Relaxed structures: R-3m PtCoO2(0001) on P21/c Pt5Se4(001)

14 cells of PtCoO2(0001) on 3 of Pt5Se4(001), with [10-10] along [010]; the film is strained by +0.5% and −4.9% in the plane and +1.1% along its normal. The learned potential PET-MAD placed the film on the substrate, for up to three pairs of terminations. DFT then relaxed up to 6 Å on each side of the interface, with the rest of the substrate held and the rest of the film rigid, and the same atoms of each slab alone.

The interface (28 Co, 56 O, 73 Pt and 36 Se atoms), relaxed in r2SCAN+rVV10:
193
Lattice="4.6365 0 0 0 19.8076 0 0 0 40.32" pbc="T T F"
Pt 0.763 4.37 6.899
Se 2.159 6.333 6.901
Pt 0.763 10.973 6.899
Se 2.159 12.936 6.901
Pt 0.763 17.575 6.899
Se 2.159 19.538 6.901
Se 3.998 2.389 6.997
Se 3.998 8.992 6.997
Se 3.998 15.594 6.997
Pt 0.773 1.091 8.547
Pt 0.773 7.694 8.547
Pt 0.773 14.296 8.547
Pt 2.365 3.248 8.619
Pt 3.806 5.492 8.581
Pt 2.365 9.85 8.619
Pt 3.806 12.094 8.581
Pt 2.365 16.453 8.619
Pt 3.806 18.697 8.581
Se 2.468 0.222 10.132
Se 0.612 4.181 10.133
Se 2.468 6.825 10.132
Se 0.612 10.784 10.133
Se 2.468 13.427 10.132
Se 0.612 17.387 10.133
Pt 3.884 2.177 10.457
Pt 3.884 8.779 10.457
Pt 3.884 15.382 10.457
Pt 1.563 5.485 12.144
Pt 1.563 12.088 12.144
Pt 1.563 18.69 12.144
Se 0.176 0.87 12.454
Se 2.943 3.504 12.521
Se 0.176 7.473 12.454
Se 2.943 10.106 12.521
Se 0.176 14.075 12.454
Se 2.943 16.709 12.521
Pt 0 4.396 14.039
Pt 3.096 6.58 14.016
Pt 0 10.998 14.039
Pt 3.096 13.183 14.016
Pt 0 17.601 14.039
Pt 3.096 19.786 14.016
Pt 1.541 2.211 14.062
Pt 1.541 8.814 14.062
Pt 1.541 15.416 14.062
Se 4.46 1.319 15.623
Se 1.693 5.288 15.557
Se 4.46 7.922 15.623
Se 1.693 11.89 15.557
Se 4.46 14.524 15.623
Se 1.693 18.493 15.557
Pt 3.074 3.307 15.934
Pt 3.074 9.909 15.934
Pt 3.074 16.512 15.934
Pt 0.764 0.001 17.567
Pt 0.762 6.631 17.638
Pt 0.705 13.221 17.591
Se 2.212 1.927 17.882
Se 2.13 15.181 17.876
Se 4.077 4.602 17.961
Se 2.15 8.611 18.042
Se 3.95 11.265 18.05
Se 3.993 17.855 17.969
Pt 0.883 3.265 19.439
Pt 3.906 1.085 19.468
Pt 2.37 5.47 19.47
Pt 2.255 12.237 19.522
Pt 3.846 14.375 19.458
Pt 0.828 16.579 19.458
Pt 2.302 18.785 19.489
Pt 3.848 7.697 19.589
Pt 0.742 10.006 19.599
Se 0.656 6.256 21.028
Se 2.591 2.328 21.148
Se 0.576 13.229 21.091
Se 2.565 15.747 21.086
Se 0.633 19.666 21.07
Pt 3.948 4.27 21.199
Pt 3.939 17.691 21.199
Se 2.304 9.033 21.397
Pt 3.849 11.264 21.36
Pt 0.587 0.232 23.44
Pt 0.493 3.206 23.422
Pt 0.619 6.024 23.444
Pt 0.579 14.173 23.397
Pt 2.904 18.577 23.447
Pt 2.806 1.747 23.453
Pt 2.902 4.584 23.513
Pt 2.928 7.391 23.459
Pt 0.67 8.754 23.452
Pt 2.919 12.79 23.454
Pt 2.795 15.679 23.451
Pt 0.486 17.177 23.475
Pt 2.923 10.088 23.563
Pt 0.555 11.461 23.569
O 0.56 0.235 25.515
O 2.879 1.639 25.529
O 0.569 3.054 25.546
O 0.566 5.89 25.53
O 0.571 14.374 25.506
O 2.887 15.78 25.523
O 2.86 4.481 25.588
O 2.894 7.282 25.567
O 0.557 8.712 25.569
O 2.903 10.135 25.591
O 0.606 11.543 25.609
O 2.89 12.969 25.578
O 0.584 17.194 25.552
O 2.872 18.628 25.561
Co 2.134 0.227 26.53
Co 4.454 1.641 26.524
Co 2.132 3.052 26.54
Co 4.453 4.465 26.534
Co 4.459 7.293 26.543
Co 4.469 12.973 26.543
Co 2.143 14.383 26.53
Co 4.464 15.791 26.521
Co 2.145 17.206 26.533
Co 4.456 18.619 26.525
Co 2.133 5.88 26.551
Co 2.144 8.707 26.551
Co 4.476 10.127 26.569
Co 2.162 11.556 26.573
O 3.711 0.225 27.528
O 1.387 1.638 27.532
O 3.713 3.052 27.534
O 1.386 4.465 27.54
O 3.714 5.879 27.54
O 1.394 7.303 27.541
O 3.718 8.707 27.544
O 1.405 12.974 27.543
O 3.716 14.384 27.53
O 1.395 15.792 27.53
O 3.723 17.203 27.53
O 1.395 18.619 27.531
O 1.413 10.124 27.551
O 3.739 11.557 27.552
Pt 3.715 0.228 29.546
Pt 1.396 1.643 29.546
Pt 3.715 3.058 29.546
Pt 1.396 4.473 29.546
Pt 3.715 5.887 29.546
Pt 1.396 7.302 29.546
Pt 3.715 8.717 29.546
Pt 1.396 10.132 29.546
Pt 3.715 11.547 29.546
Pt 1.396 12.961 29.546
Pt 3.715 14.376 29.546
Pt 1.396 15.791 29.546
Pt 3.715 17.206 29.546
Pt 1.396 18.621 29.546
O 3.714 0.232 31.516
O 1.396 1.646 31.516
O 3.714 3.061 31.516
O 1.396 4.476 31.516
O 3.714 5.891 31.516
O 1.396 7.306 31.516
O 3.714 8.72 31.516
O 1.396 10.135 31.516
O 3.714 11.55 31.516
O 1.396 12.965 31.516
O 3.714 14.38 31.516
O 1.396 15.795 31.516
O 3.714 17.209 31.516
O 1.396 18.624 31.516
Co 0.655 0.232 32.549
Co 2.973 1.647 32.549
Co 0.655 3.062 32.549
Co 2.973 4.476 32.549
Co 0.655 5.891 32.549
Co 2.973 7.306 32.549
Co 0.655 8.721 32.549
Co 2.973 10.136 32.549
Co 0.655 11.551 32.549
Co 2.973 12.965 32.549
Co 0.655 14.38 32.549
Co 2.973 15.795 32.549
Co 0.655 17.21 32.549
Co 2.973 18.625 32.549
O 2.22 0.233 33.45
O 4.538 1.648 33.45
O 2.22 3.062 33.45
O 4.538 4.477 33.45
O 2.22 5.892 33.45
O 4.538 7.307 33.45
O 2.22 8.722 33.45
O 4.538 10.137 33.45
O 2.22 11.551 33.45
O 4.538 12.966 33.45
O 2.22 14.381 33.45
O 4.538 15.796 33.45
O 2.22 17.211 33.45
O 4.538 18.625 33.45

The strained slab of R-3m PtCoO2(0001) alone (28 Co, 56 O and 28 Pt atoms), relaxed in r2SCAN+rVV10:
112
Lattice="4.6365 0 0 0 19.8076 0 0 0 23.04" pbc="T T F"
Pt 0.609 0.229 6.549
Pt 2.927 1.644 6.549
Pt 0.609 3.059 6.549
Pt 2.927 4.474 6.549
Pt 0.609 5.889 6.549
Pt 2.927 7.303 6.549
Pt 0.609 8.718 6.549
Pt 2.927 10.133 6.549
Pt 0.609 11.548 6.549
Pt 2.927 12.963 6.549
Pt 0.609 14.377 6.549
Pt 2.927 15.792 6.549
Pt 0.609 17.207 6.549
Pt 2.927 18.622 6.549
O 0.58 0.227 8.624
O 2.898 1.642 8.624
O 0.58 3.057 8.624
O 2.897 4.472 8.624
O 0.58 5.886 8.624
O 2.897 7.301 8.624
O 0.58 8.716 8.624
O 2.898 10.131 8.624
O 0.58 11.546 8.624
O 2.898 12.961 8.624
O 0.58 14.375 8.624
O 2.898 15.79 8.624
O 0.58 17.205 8.624
O 2.898 18.62 8.624
Co 2.154 0.227 9.614
Co 4.472 1.642 9.614
Co 2.154 3.057 9.614
Co 4.472 4.472 9.614
Co 2.154 5.886 9.614
Co 4.472 7.301 9.614
Co 2.154 8.716 9.614
Co 4.472 10.131 9.614
Co 2.154 11.546 9.614
Co 4.472 12.96 9.614
Co 2.154 14.375 9.614
Co 4.472 15.79 9.614
Co 2.154 17.205 9.614
Co 4.472 18.62 9.614
O 3.728 0.227 10.615
O 1.409 1.642 10.615
O 3.728 3.057 10.615
O 1.409 4.471 10.615
O 3.728 5.886 10.615
O 1.409 7.301 10.615
O 3.728 8.716 10.615
O 1.409 10.131 10.615
O 3.728 11.546 10.615
O 1.409 12.96 10.615
O 3.728 14.375 10.615
O 1.409 15.79 10.615
O 3.728 17.205 10.615
O 1.409 18.62 10.615
Pt 3.725 0.228 12.623
Pt 1.407 1.643 12.623
Pt 3.725 3.058 12.623
Pt 1.407 4.473 12.623
Pt 3.725 5.888 12.623
Pt 1.407 7.302 12.623
Pt 3.725 8.717 12.623
Pt 1.407 10.132 12.623
Pt 3.725 11.547 12.623
Pt 1.407 12.962 12.623
Pt 3.725 14.377 12.623
Pt 1.407 15.791 12.623
Pt 3.725 17.206 12.623
Pt 1.407 18.621 12.623
O 3.724 0.232 14.593
O 1.406 1.647 14.593
O 3.724 3.061 14.593
O 1.406 4.476 14.593
O 3.724 5.891 14.593
O 1.406 7.306 14.593
O 3.724 8.721 14.593
O 1.406 10.136 14.593
O 3.724 11.55 14.593
O 1.406 12.965 14.593
O 3.724 14.38 14.593
O 1.406 15.795 14.593
O 3.724 17.21 14.593
O 1.406 18.625 14.593
Co 0.665 0.232 15.625
Co 2.983 1.647 15.625
Co 0.665 3.062 15.625
Co 2.983 4.477 15.625
Co 0.665 5.891 15.625
Co 2.983 7.306 15.625
Co 0.665 8.721 15.625
Co 2.983 10.136 15.625
Co 0.665 11.551 15.625
Co 2.983 12.966 15.625
Co 0.665 14.38 15.625
Co 2.983 15.795 15.625
Co 0.665 17.21 15.625
Co 2.983 18.625 15.625
O 2.23 0.233 16.527
O 4.549 1.648 16.527
O 2.23 3.063 16.527
O 4.549 4.478 16.527
O 2.23 5.892 16.527
O 4.549 7.307 16.527
O 2.23 8.722 16.527
O 4.549 10.137 16.527
O 2.23 11.552 16.527
O 4.549 12.966 16.527
O 2.23 14.381 16.527
O 4.549 15.796 16.527
O 2.23 17.211 16.527
O 4.549 18.626 16.527
